Relaxed surfaces of AlMg9 (P-6m2)

Miller indices refer to the conventional cell with roughly a = 3.1 Å, c = 25.6 Å. A slab's termination, or an adsorbate's site, needn't be the most stable one. Unless it was free, the lattice is the bulk crystal's, which may come from another functional.

A (0001) slab with Mg beyond the crystal's formula (1 Al and 10 Mg atoms), relaxed in r2SCAN:
11
Lattice="3.1465 0 0 -1.5733 2.725 0 0 0 39.6701" pbc="T T F"
Mg 0 1.817 7.164
Mg 0 0 9.779
Mg 0 1.817 12.351
Mg 0 0 14.93
Mg 0 1.817 17.504
Al 0 0 19.835
Mg 0 1.817 22.166
Mg 0 0 24.741
Mg 0 1.817 27.319
Mg 0 0 29.891
Mg 0 1.817 32.506

A (0001) slab with Mg3 beyond the crystal's formula (1 Al and 12 Mg atoms), relaxed in r2SCAN:
13
Lattice="3.1465 0 0 -1.5733 2.725 0 0 0 44.8442" pbc="T T F"
Mg 0 0 7.134
Mg 0 1.817 9.756
Mg 0 0 12.34
Mg 0 1.817 14.914
Mg 0 0 17.498
Mg 0 1.817 20.088
Al 0 0 22.422
Mg 0 1.817 24.756
Mg 0 0 27.346
Mg 0 1.817 29.931
Mg 0 0 32.504
Mg 0 1.817 35.089
Mg 0 0 37.711

A (0001) slab with Mg5 beyond the crystal's formula (1 Al and 14 Mg atoms), relaxed in r2SCAN:
15
Lattice="3.1465 0 0 -1.5733 2.725 0 0 0 50.0249" pbc="T T F"
Mg 0 1.817 7.15
Mg 0 0 9.777
Mg 0 1.817 12.359
Mg 0 0 14.936
Mg 0 1.817 17.509
Mg 0 0 20.096
Mg 0 1.817 22.679
Al 0 0 25.012
Mg 0 1.817 27.346
Mg 0 0 29.928
Mg 0 1.817 32.516
Mg 0 0 35.089
Mg 0 1.817 37.666
Mg 0 0 40.248
Mg 0 1.817 42.875

A (0001) slab with AlMg8 beyond the crystal's formula (2 Al and 17 Mg atoms), relaxed in r2SCAN:
19
Lattice="3.1465 0 0 -1.5733 2.725 0 0 0 59.8461" pbc="T T F"
Mg 0 0 7.171
Mg 0 1.817 9.792
Mg 0 0 12.379
Mg 0 1.817 14.958
Al 0 0 17.288
Mg 0 1.817 19.62
Mg 0 0 22.197
Mg 0 1.817 24.777
Mg 0 0 27.349
Mg 0 1.817 29.923
Mg 0 0 32.497
Mg 0 1.817 35.069
Mg 0 0 37.65
Mg 0 1.817 40.226
Al 0 0 42.558
Mg 0 1.817 44.888
Mg 0 0 47.467
Mg 0 1.817 50.055
Mg 0 0 52.675

A (0001) slab with AlMg6 beyond the crystal's formula (2 Al and 15 Mg atoms), relaxed in r2SCAN:
17
Lattice="3.1465 0 0 -1.5733 2.725 0 0 0 54.6654" pbc="T T F"
Mg 0 1.817 7.152
Mg 0 0 9.779
Mg 0 1.817 12.369
Al 0 0 14.699
Mg 0 1.817 17.021
Mg 0 0 19.603
Mg 0 1.817 22.186
Mg 0 0 24.758
Mg 0 1.817 27.333
Mg 0 0 29.907
Mg 0 1.817 32.479
Mg 0 0 35.063
Mg 0 1.817 37.644
Al 0 0 39.967
Mg 0 1.817 42.296
Mg 0 0 44.886
Mg 0 1.817 47.513

A (0001) slab with AlMg4 beyond the crystal's formula (2 Al and 13 Mg atoms), relaxed in r2SCAN:
15
Lattice="3.1465 0 0 -1.5733 2.725 0 0 0 49.4923" pbc="T T F"
Mg 0 0 7.166
Mg 0 1.817 9.777
Al 0 0 12.114
Mg 0 1.817 14.439
Mg 0 0 17.016
Mg 0 1.817 19.597
Mg 0 0 22.171
Mg 0 1.817 24.746
Mg 0 0 27.321
Mg 0 1.817 29.896
Mg 0 0 32.476
Mg 0 1.817 35.054
Al 0 0 37.378
Mg 0 1.817 39.716
Mg 0 0 42.326

A (0001) slab with Mg7 beyond the crystal's formula (1 Al and 16 Mg atoms), relaxed in r2SCAN:
17
Lattice="3.1465 0 0 -1.5733 2.725 0 0 0 55.1981" pbc="T T F"
Mg 0 0 7.152
Mg 0 1.817 9.783
Mg 0 0 12.368
Mg 0 1.817 14.944
Mg 0 0 17.522
Mg 0 1.817 20.098
Mg 0 0 22.683
Mg 0 1.817 25.267
Al 0 0 27.599
Mg 0 1.817 29.931
Mg 0 0 32.515
Mg 0 1.817 35.1
Mg 0 0 37.676
Mg 0 1.817 40.254
Mg 0 0 42.83
Mg 0 1.817 45.415
Mg 0 0 48.047

A (0001) slab with Mg9 beyond the crystal's formula (1 Al and 18 Mg atoms), relaxed in r2SCAN:
19
Lattice="3.1465 0 0 -1.5733 2.725 0 0 0 60.3727" pbc="T T F"
Mg 0 1.817 7.168
Mg 0 0 9.796
Mg 0 1.817 12.381
Mg 0 0 14.957
Mg 0 1.817 17.532
Mg 0 0 20.113
Mg 0 1.817 22.686
Mg 0 0 25.269
Mg 0 1.817 27.854
Al 0 0 30.186
Mg 0 1.817 32.518
Mg 0 0 35.103
Mg 0 1.817 37.687
Mg 0 0 40.259
Mg 0 1.817 42.841
Mg 0 0 45.416
Mg 0 1.817 47.991
Mg 0 0 50.577
Mg 0 1.817 53.204

A (0001) slab with AlMg7 beyond the crystal's formula (4 Al and 34 Mg atoms), relaxed in r2SCAN:
38
Lattice="3.1465 0 0 0 5.4499 0 0 0 60.3727" pbc="T T F"
Mg 0 1.82 7.11
Al 1.573 4.547 7.328
Mg 1.573 2.736 9.707
Mg 0 5.449 9.704
Mg 0 1.818 12.299
Mg 1.573 4.543 12.309
Mg 1.573 2.721 14.893
Mg 0 5.445 14.898
Mg 0 1.814 17.483
Mg 1.573 4.539 17.486
Mg 1.573 2.721 20.081
Mg 0 5.445 20.082
Mg 0 1.815 22.674
Mg 1.573 4.54 22.675
Mg 0 0 25.265
Mg 1.573 2.725 25.265
Mg 0 1.818 27.857
Mg 1.573 4.543 27.858
Al 0 0.004 30.186
Al 1.573 2.725 30.186
Mg 0 1.818 32.516
Mg 1.573 4.543 32.515
Mg 0 0 35.107
Mg 1.573 2.725 35.108
Mg 0 1.815 37.698
Mg 1.573 4.54 37.698
Mg 1.573 2.721 40.291
Mg 0 5.445 40.29
Mg 0 1.814 42.89
Mg 1.573 4.539 42.886
Mg 1.573 2.721 45.48
Mg 0 5.445 45.475
Mg 0 1.818 48.074
Mg 1.573 4.543 48.063
Mg 1.573 2.736 50.666
Mg 0 5.449 50.669
Al 1.573 4.547 53.045
Mg 0 1.82 53.263

A (0001) slab with AlMg2 beyond the crystal's formula (2 Al and 11 Mg atoms), relaxed in r2SCAN:
13
Lattice="3.1465 0 0 -1.5733 2.725 0 0 0 44.3177" pbc="T T F"
Mg 0 1.817 7.12
Al 0 0 9.486
Mg 0 1.817 11.825
Mg 0 0 14.414
Mg 0 1.817 17
Mg 0 0 19.58
Mg 0 1.817 22.159
Mg 0 0 24.738
Mg 0 1.817 27.318
Mg 0 0 29.903
Mg 0 1.817 32.493
Al 0 0 34.832
Mg 0 1.817 37.198
